Relaxed surfaces of Sr5Ga6O14 (P21/c)

Miller indices refer to the conventional cell with roughly a = 8.3 Å, b = 8.3 Å, c = 11.0 Å, beta = 92.3°. A slab's termination, or an adsorbate's site, needn't be the most stable one. Unless it was free, the lattice is the bulk crystal's, which may come from another functional.

A (101) slab with F added as an adsorbate (1 F, 24 Ga, 56 O and 20 Sr atoms, net moment 1 μB), relaxed in r2SCAN with the first 75 atoms held:
101
Lattice="8.1909 0 0 0 13.8719 0 0 0 28.7171" pbc="T T F"
O 5.929 12.384 6.851
O 4.047 1.265 7.251
O 7.328 4.9 7.419
Ga 5.926 6.005 7.523
O 4.577 4.832 7.573
Sr 4.659 10.392 7.668
Ga 4.774 13.598 7.697
Sr 5.961 2.69 7.928
O 5.731 7.737 7.867
O 1.317 6.907 7.979
O 2.174 10.003 8.241
Sr 8.155 8.748 8.334
Ga 7.122 12.45 8.321
Ga 0.634 5.315 8.448
O 1.872 3.959 8.549
O 3.652 12.509 8.72
Sr 2.191 1.586 8.798
O 6.759 10.717 8.83
O 0.654 12.805 8.931
O 6.136 0.009 9.027
Sr 3.223 7.75 8.976
Ga 3.536 4.494 9.061
Ga 2.084 11.596 9.108
O 7.663 2.595 9.678
O 4.222 2.864 9.737
O 8.174 5.565 10.218
O 3.754 5.822 10.263
O 4.635 9.46 10.289
Ga 6.286 10.288 10.588
Sr 7.641 0.584 10.794
O 7.399 8.823 10.767
Ga 7.738 3.911 10.92
O 2.502 11.337 10.95
Sr 6.022 6.724 11.058
O 1.978 0.802 11.301
O 2.064 8.34 11.329
Sr 4.291 13.175 11.271
Ga 4.873 2.899 11.441
Ga 3.274 9.731 11.533
O 6.432 11.761 11.624
O 6.086 4.258 11.776
O 5.646 1.305 11.937
Sr 2.049 5.841 12.07
Ga 0.411 8.643 12.155
O 0.72 3.583 12.31
Sr 0.75 12.115 12.328
Ga 1.946 2.196 12.482
O 3.536 3.146 12.707
O 4.526 6.951 12.928
O 8.063 7.048 12.987
O 3.968 9.937 13.23
O 0.43 10.034 13.289
O 7.631 13.838 13.511
Ga 6.041 0.916 13.735
Sr 4.845 4.87 13.889
O 4.815 13.402 13.907
Ga 4.507 8.342 14.062
Sr 6.145 11.143 14.147
O 1.55 1.808 14.281
O 1.991 12.726 14.441
O 2.337 5.224 14.593
Ga 7.369 7.253 14.685
Ga 0.777 0.214 14.776
O 6.073 2.31 14.916
Sr 0.195 3.809 14.946
O 6.16 8.645 14.888
Sr 1.927 10.261 15.159
O 6.598 5.647 15.267
Ga 3.642 13.073 15.297
Sr 3.546 2.529 15.423
O 3.303 8.161 15.451
Ga 2.191 6.696 15.629
O 0.54 7.525 15.928
O 7.85 11.163 15.954
O 4.078 11.42 16
O 0.15 0.276 16.495
O 3.615 0.514 16.546
Ga 6.225 5.35 17.131
O 2.019 3.064 17.179
Sr 7.331 9.134 17.178
Ga 7.654 12.5 17.158
O 4.702 4.195 17.257
Sr 6.279 1.592 17.359
O 7.516 4.042 17.382
O 2.61 6.248 17.384
Ga 4.73 11.713 17.742
O 5.987 13.04 17.663
Ga 2.992 4.534 17.881
O 6.383 6.897 18.056
O 1.574 9.37 18.067
Sr 4.032 8.099 18.175
O 5.409 10.093 18.222
Sr 1.961 0.405 18.303
Ga 0.647 3.375 18.462
Ga 1.827 11.015 18.62
O 0.523 12.242 18.646
O 3.26 12.085 18.804
O 0.026 1.776 19.02
Sr 0.856 6.799 18.977
O 1.766 4.537 19.345
F 2.746 7.54 20.042

A (101) slab with F added as an adsorbate (1 F, 24 Ga, 56 O and 20 Sr atoms, net moment 1 μB), relaxed in r2SCAN with the first 75 atoms held:
101
Lattice="8.1909 0 0 0 13.8719 0 0 0 28.7171" pbc="T T F"
O 5.929 12.384 6.851
O 4.047 1.265 7.251
O 7.328 4.9 7.419
Ga 5.926 6.005 7.523
O 4.577 4.832 7.573
Sr 4.659 10.392 7.668
Ga 4.774 13.598 7.697
Sr 5.961 2.69 7.928
O 5.731 7.737 7.867
O 1.317 6.907 7.979
O 2.174 10.003 8.241
Sr 8.155 8.748 8.334
Ga 7.122 12.45 8.321
Ga 0.634 5.315 8.448
O 1.872 3.959 8.549
O 3.652 12.509 8.72
Sr 2.191 1.586 8.798
O 6.759 10.717 8.83
O 0.654 12.805 8.931
O 6.136 0.009 9.027
Sr 3.223 7.75 8.976
Ga 3.536 4.494 9.061
Ga 2.084 11.596 9.108
O 7.663 2.595 9.678
O 4.222 2.864 9.737
O 8.174 5.565 10.218
O 3.754 5.822 10.263
O 4.635 9.46 10.289
Ga 6.286 10.288 10.588
Sr 7.641 0.584 10.794
O 7.399 8.823 10.767
Ga 7.738 3.911 10.92
O 2.502 11.337 10.95
Sr 6.022 6.724 11.058
O 1.978 0.802 11.301
O 2.064 8.34 11.329
Sr 4.291 13.175 11.271
Ga 4.873 2.899 11.441
Ga 3.274 9.731 11.533
O 6.432 11.761 11.624
O 6.086 4.258 11.776
O 5.646 1.305 11.937
Sr 2.049 5.841 12.07
Ga 0.411 8.643 12.155
O 0.72 3.583 12.31
Sr 0.75 12.115 12.328
Ga 1.946 2.196 12.482
O 3.536 3.146 12.707
O 4.526 6.951 12.928
O 8.063 7.048 12.987
O 3.968 9.937 13.23
O 0.43 10.034 13.289
O 7.631 13.838 13.511
Ga 6.041 0.916 13.735
Sr 4.845 4.87 13.889
O 4.815 13.402 13.907
Ga 4.507 8.342 14.062
Sr 6.145 11.143 14.147
O 1.55 1.808 14.281
O 1.991 12.726 14.441
O 2.337 5.224 14.593
Ga 7.369 7.253 14.685
Ga 0.777 0.214 14.776
O 6.073 2.31 14.916
Sr 0.195 3.809 14.946
O 6.16 8.645 14.888
Sr 1.927 10.261 15.159
O 6.598 5.647 15.267
Ga 3.642 13.073 15.297
Sr 3.546 2.529 15.423
O 3.303 8.161 15.451
Ga 2.191 6.696 15.629
O 0.54 7.525 15.928
O 7.85 11.163 15.954
O 4.078 11.42 16
O 0.153 0.257 16.488
O 3.613 0.495 16.572
Ga 6.186 5.41 17.116
O 2.052 3.103 17.187
Sr 7.353 9.217 17.238
Ga 7.712 12.482 17.164
O 4.763 4.182 17.279
Sr 6.306 1.53 17.416
O 2.677 6.268 17.384
O 7.749 4.485 17.5
Ga 4.737 11.706 17.722
O 6.032 13.004 17.7
Ga 3.042 4.539 17.896
Sr 3.998 8.262 17.891
O 6.257 7.011 17.964
O 1.573 9.192 18.213
Sr 1.888 0.438 18.331
O 5.418 10.125 18.282
Ga 0.69 3.409 18.516
Sr 0.595 6.638 18.598
O 0.647 12.171 18.597
O 3.22 11.929 18.789
O 8.169 1.854 18.952
Ga 1.75 10.774 19.109
O 1.851 4.605 19.362
F 1.694 10.434 20.849

A (101) slab with F added as an adsorbate (1 F, 24 Ga, 56 O and 20 Sr atoms, net moment 1 μB), relaxed in r2SCAN with the first 75 atoms held:
101
Lattice="8.1909 0 0 0 13.8719 0 0 0 28.7171" pbc="T T F"
O 5.929 12.384 6.851
O 4.047 1.265 7.251
O 7.328 4.9 7.419
Ga 5.926 6.005 7.523
O 4.577 4.832 7.573
Sr 4.659 10.392 7.668
Ga 4.774 13.598 7.697
Sr 5.961 2.69 7.928
O 5.731 7.737 7.867
O 1.317 6.907 7.979
O 2.174 10.003 8.241
Sr 8.155 8.748 8.334
Ga 7.122 12.45 8.321
Ga 0.634 5.315 8.448
O 1.872 3.959 8.549
O 3.652 12.509 8.72
Sr 2.191 1.586 8.798
O 6.759 10.717 8.83
O 0.654 12.805 8.931
O 6.136 0.009 9.027
Sr 3.223 7.75 8.976
Ga 3.536 4.494 9.061
Ga 2.084 11.596 9.108
O 7.663 2.595 9.678
O 4.222 2.864 9.737
O 8.174 5.565 10.218
O 3.754 5.822 10.263
O 4.635 9.46 10.289
Ga 6.286 10.288 10.588
Sr 7.641 0.584 10.794
O 7.399 8.823 10.767
Ga 7.738 3.911 10.92
O 2.502 11.337 10.95
Sr 6.022 6.724 11.058
O 1.978 0.802 11.301
O 2.064 8.34 11.329
Sr 4.291 13.175 11.271
Ga 4.873 2.899 11.441
Ga 3.274 9.731 11.533
O 6.432 11.761 11.624
O 6.086 4.258 11.776
O 5.646 1.305 11.937
Sr 2.049 5.841 12.07
Ga 0.411 8.643 12.155
O 0.72 3.583 12.31
Sr 0.75 12.115 12.328
Ga 1.946 2.196 12.482
O 3.536 3.146 12.707
O 4.526 6.951 12.928
O 8.063 7.048 12.987
O 3.968 9.937 13.23
O 0.43 10.034 13.289
O 7.631 13.838 13.511
Ga 6.041 0.916 13.735
Sr 4.845 4.87 13.889
O 4.815 13.402 13.907
Ga 4.507 8.342 14.062
Sr 6.145 11.143 14.147
O 1.55 1.808 14.281
O 1.991 12.726 14.441
O 2.337 5.224 14.593
Ga 7.369 7.253 14.685
Ga 0.777 0.214 14.776
O 6.073 2.31 14.916
Sr 0.195 3.809 14.946
O 6.16 8.645 14.888
Sr 1.927 10.261 15.159
O 6.598 5.647 15.267
Ga 3.642 13.073 15.297
Sr 3.546 2.529 15.423
O 3.303 8.161 15.451
Ga 2.191 6.696 15.629
O 0.54 7.525 15.928
O 7.85 11.163 15.954
O 4.078 11.42 16
O 0.175 0.275 16.526
O 3.685 0.517 16.542
O 4.695 4.173 17.11
Ga 6.217 5.244 17.092
Sr 7.28 9.179 17.177
Ga 7.68 12.48 17.185
Sr 6.191 1.524 17.293
O 7.545 3.923 17.321
O 2.527 6.202 17.371
O 2.252 2.977 17.52
O 5.997 12.947 17.701
Ga 4.766 11.555 17.757
O 6.474 6.826 17.955
Ga 3.135 4.626 18.156
Sr 4.174 7.864 18.15
O 5.337 9.914 18.213
Sr 2.079 0.328 18.296
Ga 0.692 3.392 18.465
O 1.588 9.179 18.498
O 0.587 12.153 18.627
Sr 0.629 6.764 18.7
Ga 1.878 10.904 18.739
O 3.293 12.006 18.818
O 0.04 1.727 18.999
O 1.528 4.666 19.416
F 4.113 5.628 19.42

A (101) slab with F added as an adsorbate (1 F, 24 Ga, 56 O and 20 Sr atoms, net moment 1 μB), relaxed in r2SCAN with the first 75 atoms held:
101
Lattice="8.1909 0 0 0 13.8719 0 0 0 28.7171" pbc="T T F"
O 5.929 12.384 6.851
O 4.047 1.265 7.251
O 7.328 4.9 7.419
Ga 5.926 6.005 7.523
O 4.577 4.832 7.573
Sr 4.659 10.392 7.668
Ga 4.774 13.598 7.697
Sr 5.961 2.69 7.928
O 5.731 7.737 7.867
O 1.317 6.907 7.979
O 2.174 10.003 8.241
Sr 8.155 8.748 8.334
Ga 7.122 12.45 8.321
Ga 0.634 5.315 8.448
O 1.872 3.959 8.549
O 3.652 12.509 8.72
Sr 2.191 1.586 8.798
O 6.759 10.717 8.83
O 0.654 12.805 8.931
O 6.136 0.009 9.027
Sr 3.223 7.75 8.976
Ga 3.536 4.494 9.061
Ga 2.084 11.596 9.108
O 7.663 2.595 9.678
O 4.222 2.864 9.737
O 8.174 5.565 10.218
O 3.754 5.822 10.263
O 4.635 9.46 10.289
Ga 6.286 10.288 10.588
Sr 7.641 0.584 10.794
O 7.399 8.823 10.767
Ga 7.738 3.911 10.92
O 2.502 11.337 10.95
Sr 6.022 6.724 11.058
O 1.978 0.802 11.301
O 2.064 8.34 11.329
Sr 4.291 13.175 11.271
Ga 4.873 2.899 11.441
Ga 3.274 9.731 11.533
O 6.432 11.761 11.624
O 6.086 4.258 11.776
O 5.646 1.305 11.937
Sr 2.049 5.841 12.07
Ga 0.411 8.643 12.155
O 0.72 3.583 12.31
Sr 0.75 12.115 12.328
Ga 1.946 2.196 12.482
O 3.536 3.146 12.707
O 4.526 6.951 12.928
O 8.063 7.048 12.987
O 3.968 9.937 13.23
O 0.43 10.034 13.289
O 7.631 13.838 13.511
Ga 6.041 0.916 13.735
Sr 4.845 4.87 13.889
O 4.815 13.402 13.907
Ga 4.507 8.342 14.062
Sr 6.145 11.143 14.147
O 1.55 1.808 14.281
O 1.991 12.726 14.441
O 2.337 5.224 14.593
Ga 7.369 7.253 14.685
Ga 0.777 0.214 14.776
O 6.073 2.31 14.916
Sr 0.195 3.809 14.946
O 6.16 8.645 14.888
Sr 1.927 10.261 15.159
O 6.598 5.647 15.267
Ga 3.642 13.073 15.297
Sr 3.546 2.529 15.423
O 3.303 8.161 15.451
Ga 2.191 6.696 15.629
O 0.54 7.525 15.928
O 7.85 11.163 15.954
O 4.078 11.42 16
O 0.175 0.274 16.511
O 3.668 0.527 16.533
Ga 6.247 5.291 17.114
O 4.721 4.159 17.193
Sr 7.362 9.185 17.231
Ga 7.678 12.494 17.169
Sr 6.29 1.587 17.305
O 2.004 3.006 17.322
O 7.617 4.046 17.299
O 2.596 6.236 17.394
O 6.01 13.026 17.675
Ga 4.784 11.645 17.753
Ga 3.034 4.497 17.888
Sr 4.116 8.136 17.868
O 6.362 6.898 17.957
O 5.424 10.029 18.202
Sr 2.037 0.411 18.263
O 1.662 9.243 18.412
O 0.574 12.187 18.628
Ga 0.578 3.613 18.717
Ga 1.894 10.975 18.712
Sr 0.591 6.623 18.841
O 3.301 12.082 18.801
O 0.1 1.84 19.042
O 1.999 4.611 19.412
F 7.652 4.706 19.851

A (101) slab (24 Ga, 56 O and 20 Sr atoms), relaxed in r2SCAN with the first 75 atoms held:
100
Lattice="8.1909 0 0 0 13.8719 0 0 0 28.7171" pbc="T T F"
O 5.929 12.384 6.851
O 4.047 1.265 7.251
O 7.328 4.9 7.419
Ga 5.926 6.005 7.523
O 4.577 4.832 7.573
Sr 4.659 10.392 7.668
Ga 4.774 13.598 7.697
Sr 5.961 2.69 7.928
O 5.731 7.737 7.867
O 1.317 6.907 7.979
O 2.174 10.003 8.241
Sr 8.155 8.748 8.334
Ga 7.122 12.45 8.321
Ga 0.634 5.315 8.448
O 1.872 3.959 8.549
O 3.652 12.509 8.72
Sr 2.191 1.586 8.798
O 6.759 10.717 8.83
O 0.654 12.805 8.931
O 6.136 0.009 9.027
Sr 3.223 7.75 8.976
Ga 3.536 4.494 9.061
Ga 2.084 11.596 9.108
O 7.663 2.595 9.678
O 4.222 2.864 9.737
O 8.174 5.565 10.218
O 3.754 5.822 10.263
O 4.635 9.46 10.289
Ga 6.286 10.288 10.588
Sr 7.641 0.584 10.794
O 7.399 8.823 10.767
Ga 7.738 3.911 10.92
O 2.502 11.337 10.95
Sr 6.022 6.724 11.058
O 1.978 0.802 11.301
O 2.064 8.34 11.329
Sr 4.291 13.175 11.271
Ga 4.873 2.899 11.441
Ga 3.274 9.731 11.533
O 6.432 11.761 11.624
O 6.086 4.258 11.776
O 5.646 1.305 11.937
Sr 2.049 5.841 12.07
Ga 0.411 8.643 12.155
O 0.72 3.583 12.31
Sr 0.75 12.115 12.328
Ga 1.946 2.196 12.482
O 3.536 3.146 12.707
O 4.526 6.951 12.928
O 8.063 7.048 12.987
O 3.968 9.937 13.23
O 0.43 10.034 13.289
O 7.631 13.838 13.511
Ga 6.041 0.916 13.735
Sr 4.845 4.87 13.889
O 4.815 13.402 13.907
Ga 4.507 8.342 14.062
Sr 6.145 11.143 14.147
O 1.55 1.808 14.281
O 1.991 12.726 14.441
O 2.337 5.224 14.593
Ga 7.369 7.253 14.685
Ga 0.777 0.214 14.776
O 6.073 2.31 14.916
Sr 0.195 3.809 14.946
O 6.16 8.645 14.888
Sr 1.927 10.261 15.159
O 6.598 5.647 15.267
Ga 3.642 13.073 15.297
Sr 3.546 2.529 15.423
O 3.303 8.161 15.451
Ga 2.191 6.696 15.629
O 0.54 7.525 15.928
O 7.85 11.163 15.954
O 4.078 11.42 16
O 0.128 0.246 16.481
O 3.567 0.517 16.54
Ga 6.178 5.387 17.11
O 2.038 3.104 17.187
Sr 7.321 9.236 17.244
Ga 7.631 12.489 17.157
O 4.747 4.179 17.284
Sr 6.288 1.526 17.419
O 2.662 6.267 17.387
O 7.744 4.471 17.496
O 5.967 13.024 17.67
Ga 4.728 11.668 17.769
Ga 3.024 4.534 17.895
Sr 4.061 8.235 17.879
O 6.268 6.98 17.977
O 5.412 10.075 18.238
Sr 1.866 0.422 18.289
O 1.629 9.243 18.357
Ga 0.677 3.385 18.52
Sr 0.564 6.594 18.55
O 0.48 12.15 18.645
Ga 1.828 10.976 18.697
O 3.23 12.079 18.797
O 8.144 1.845 18.969
O 1.832 4.6 19.366

A (101) slab with F added as an adsorbate (1 F, 24 Ga, 56 O and 20 Sr atoms, net moment 1 μB), relaxed in HSE06+D4 with the first 75 atoms held:
101
Lattice="8.1909 0 0 0 13.8719 0 0 0 28.7171" pbc="T T F"
O 5.929 12.384 6.851
O 4.047 1.265 7.251
O 7.328 4.9 7.419
Ga 5.926 6.005 7.523
O 4.577 4.832 7.573
Sr 4.659 10.392 7.668
Ga 4.774 13.598 7.697
Sr 5.961 2.69 7.928
O 5.731 7.737 7.867
O 1.317 6.907 7.979
O 2.174 10.003 8.241
Sr 8.155 8.748 8.334
Ga 7.122 12.45 8.321
Ga 0.634 5.315 8.448
O 1.872 3.959 8.549
O 3.652 12.509 8.72
Sr 2.191 1.586 8.798
O 6.759 10.717 8.83
O 0.654 12.805 8.931
O 6.136 0.009 9.027
Sr 3.223 7.75 8.976
Ga 3.536 4.494 9.061
Ga 2.084 11.596 9.108
O 7.663 2.595 9.678
O 4.222 2.864 9.737
O 8.174 5.565 10.218
O 3.754 5.822 10.263
O 4.635 9.46 10.289
Ga 6.286 10.288 10.588
Sr 7.641 0.584 10.794
O 7.399 8.823 10.767
Ga 7.738 3.911 10.92
O 2.502 11.337 10.95
Sr 6.022 6.724 11.058
O 1.978 0.802 11.301
O 2.064 8.34 11.329
Sr 4.291 13.175 11.271
Ga 4.873 2.899 11.441
Ga 3.274 9.731 11.533
O 6.432 11.761 11.624
O 6.086 4.258 11.776
O 5.646 1.305 11.937
Sr 2.049 5.841 12.07
Ga 0.411 8.643 12.155
O 0.72 3.583 12.31
Sr 0.75 12.115 12.328
Ga 1.946 2.196 12.482
O 3.536 3.146 12.707
O 4.526 6.951 12.928
O 8.063 7.048 12.987
O 3.968 9.937 13.23
O 0.43 10.034 13.289
O 7.631 13.838 13.511
Ga 6.041 0.916 13.735
Sr 4.845 4.87 13.889
O 4.815 13.402 13.907
Ga 4.507 8.342 14.062
Sr 6.145 11.143 14.147
O 1.55 1.808 14.281
O 1.991 12.726 14.441
O 2.337 5.224 14.593
Ga 7.369 7.253 14.685
Ga 0.777 0.214 14.776
O 6.073 2.31 14.916
Sr 0.195 3.809 14.946
O 6.16 8.645 14.888
Sr 1.927 10.261 15.159
O 6.598 5.647 15.267
Ga 3.642 13.073 15.297
Sr 3.546 2.529 15.423
O 3.303 8.161 15.451
Ga 2.191 6.696 15.629
O 0.54 7.525 15.928
O 7.85 11.163 15.954
O 4.078 11.42 16
O 0.144 0.269 16.473
O 3.601 0.5 16.56
Ga 6.187 5.405 17.105
O 2.055 3.105 17.176
Sr 7.334 9.2 17.2
Ga 7.756 12.484 17.155
O 4.757 4.192 17.273
Sr 6.3 1.493 17.4
O 2.674 6.269 17.376
O 7.769 4.516 17.465
Ga 4.832 11.633 17.68
O 6.069 12.974 17.69
Ga 3.039 4.543 17.881
Sr 4.024 8.24 17.897
O 6.258 6.997 17.959
O 1.564 9.183 18.245
O 5.431 10.06 18.248
Sr 1.857 0.538 18.279
Ga 0.673 3.435 18.487
O 0.788 12.213 18.505
Sr 0.596 6.647 18.568
O 3.291 11.895 18.818
O 8.137 1.887 18.908
Ga 1.708 10.76 19.111
O 1.844 4.61 19.34
F 1.714 10.525 20.866

A (101) slab (24 Ga, 56 O and 20 Sr atoms), relaxed in HSE06+D4 with the first 75 atoms held:
100
Lattice="8.1909 0 0 0 13.8719 0 0 0 28.7171" pbc="T T F"
O 5.929 12.384 6.851
O 4.047 1.265 7.251
O 7.328 4.9 7.419
Ga 5.926 6.005 7.523
O 4.577 4.832 7.573
Sr 4.659 10.392 7.668
Ga 4.774 13.598 7.697
Sr 5.961 2.69 7.928
O 5.731 7.737 7.867
O 1.317 6.907 7.979
O 2.174 10.003 8.241
Sr 8.155 8.748 8.334
Ga 7.122 12.45 8.321
Ga 0.634 5.315 8.448
O 1.872 3.959 8.549
O 3.652 12.509 8.72
Sr 2.191 1.586 8.798
O 6.759 10.717 8.83
O 0.654 12.805 8.931
O 6.136 0.009 9.027
Sr 3.223 7.75 8.976
Ga 3.536 4.494 9.061
Ga 2.084 11.596 9.108
O 7.663 2.595 9.678
O 4.222 2.864 9.737
O 8.174 5.565 10.218
O 3.754 5.822 10.263
O 4.635 9.46 10.289
Ga 6.286 10.288 10.588
Sr 7.641 0.584 10.794
O 7.399 8.823 10.767
Ga 7.738 3.911 10.92
O 2.502 11.337 10.95
Sr 6.022 6.724 11.058
O 1.978 0.802 11.301
O 2.064 8.34 11.329
Sr 4.291 13.175 11.271
Ga 4.873 2.899 11.441
Ga 3.274 9.731 11.533
O 6.432 11.761 11.624
O 6.086 4.258 11.776
O 5.646 1.305 11.937
Sr 2.049 5.841 12.07
Ga 0.411 8.643 12.155
O 0.72 3.583 12.31
Sr 0.75 12.115 12.328
Ga 1.946 2.196 12.482
O 3.536 3.146 12.707
O 4.526 6.951 12.928
O 8.063 7.048 12.987
O 3.968 9.937 13.23
O 0.43 10.034 13.289
O 7.631 13.838 13.511
Ga 6.041 0.916 13.735
Sr 4.845 4.87 13.889
O 4.815 13.402 13.907
Ga 4.507 8.342 14.062
Sr 6.145 11.143 14.147
O 1.55 1.808 14.281
O 1.991 12.726 14.441
O 2.337 5.224 14.593
Ga 7.369 7.253 14.685
Ga 0.777 0.214 14.776
O 6.073 2.31 14.916
Sr 0.195 3.809 14.946
O 6.16 8.645 14.888
Sr 1.927 10.261 15.159
O 6.598 5.647 15.267
Ga 3.642 13.073 15.297
Sr 3.546 2.529 15.423
O 3.303 8.161 15.451
Ga 2.191 6.696 15.629
O 0.54 7.525 15.928
O 7.85 11.163 15.954
O 4.078 11.42 16
O 0.126 0.246 16.473
O 3.557 0.525 16.525
Ga 6.182 5.391 17.102
Ga 7.634 12.492 17.145
O 2.047 3.126 17.16
Sr 7.315 9.234 17.219
O 4.752 4.192 17.278
Sr 6.299 1.509 17.402
O 2.67 6.279 17.382
O 7.756 4.491 17.474
O 5.97 13.024 17.647
Ga 4.736 11.669 17.759
Ga 3.031 4.547 17.877
Sr 4.068 8.24 17.861
O 6.272 6.986 17.959
O 5.415 10.071 18.21
Sr 1.863 0.427 18.263
O 1.64 9.269 18.313
Ga 0.685 3.398 18.486
Sr 0.567 6.598 18.519
O 0.491 12.167 18.624
Ga 1.834 10.992 18.674
O 3.237 12.088 18.778
O 8.154 1.857 18.924
O 1.832 4.61 19.337

A (101) slab with F added as an adsorbate (1 F, 24 Ga, 56 O and 20 Sr atoms, net moment 1 μB), relaxed in HSE06+D4 with the first 75 atoms held:
101
Lattice="8.1909 0 0 0 13.8719 0 0 0 28.7171" pbc="T T F"
O 5.929 12.384 6.851
O 4.047 1.265 7.251
O 7.328 4.9 7.419
Ga 5.926 6.005 7.523
O 4.577 4.832 7.573
Sr 4.659 10.392 7.668
Ga 4.774 13.598 7.697
Sr 5.961 2.69 7.928
O 5.731 7.737 7.867
O 1.317 6.907 7.979
O 2.174 10.003 8.241
Sr 8.155 8.748 8.334
Ga 7.122 12.45 8.321
Ga 0.634 5.315 8.448
O 1.872 3.959 8.549
O 3.652 12.509 8.72
Sr 2.191 1.586 8.798
O 6.759 10.717 8.83
O 0.654 12.805 8.931
O 6.136 0.009 9.027
Sr 3.223 7.75 8.976
Ga 3.536 4.494 9.061
Ga 2.084 11.596 9.108
O 7.663 2.595 9.678
O 4.222 2.864 9.737
O 8.174 5.565 10.218
O 3.754 5.822 10.263
O 4.635 9.46 10.289
Ga 6.286 10.288 10.588
Sr 7.641 0.584 10.794
O 7.399 8.823 10.767
Ga 7.738 3.911 10.92
O 2.502 11.337 10.95
Sr 6.022 6.724 11.058
O 1.978 0.802 11.301
O 2.064 8.34 11.329
Sr 4.291 13.175 11.271
Ga 4.873 2.899 11.441
Ga 3.274 9.731 11.533
O 6.432 11.761 11.624
O 6.086 4.258 11.776
O 5.646 1.305 11.937
Sr 2.049 5.841 12.07
Ga 0.411 8.643 12.155
O 0.72 3.583 12.31
Sr 0.75 12.115 12.328
Ga 1.946 2.196 12.482
O 3.536 3.146 12.707
O 4.526 6.951 12.928
O 8.063 7.048 12.987
O 3.968 9.937 13.23
O 0.43 10.034 13.289
O 7.631 13.838 13.511
Ga 6.041 0.916 13.735
Sr 4.845 4.87 13.889
O 4.815 13.402 13.907
Ga 4.507 8.342 14.062
Sr 6.145 11.143 14.147
O 1.55 1.808 14.281
O 1.991 12.726 14.441
O 2.337 5.224 14.593
Ga 7.369 7.253 14.685
Ga 0.777 0.214 14.776
O 6.073 2.31 14.916
Sr 0.195 3.809 14.946
O 6.16 8.645 14.888
Sr 1.927 10.261 15.159
O 6.598 5.647 15.267
Ga 3.642 13.073 15.297
Sr 3.546 2.529 15.423
O 3.303 8.161 15.451
Ga 2.191 6.696 15.629
O 0.54 7.525 15.928
O 7.85 11.163 15.954
O 4.078 11.42 16
O 0.175 0.283 16.519
O 3.689 0.524 16.529
O 4.682 4.194 17.08
Ga 6.221 5.23 17.079
Sr 7.276 9.181 17.146
Ga 7.689 12.489 17.168
Sr 6.18 1.5 17.251
O 7.519 3.871 17.291
O 2.535 6.223 17.369
O 2.247 2.988 17.506
Ga 4.775 11.545 17.746
O 6.003 12.938 17.676
O 6.492 6.804 17.947
Ga 3.131 4.636 18.131
Sr 4.208 7.855 18.121
O 5.347 9.903 18.187
Sr 2.101 0.327 18.27
Ga 0.689 3.421 18.422
O 1.57 9.208 18.482
O 0.608 12.189 18.602
Sr 0.644 6.806 18.688
Ga 1.875 10.924 18.721
O 3.301 12.008 18.796
O 0.044 1.735 19.013
O 1.498 4.697 19.376
F 4.117 5.607 19.41
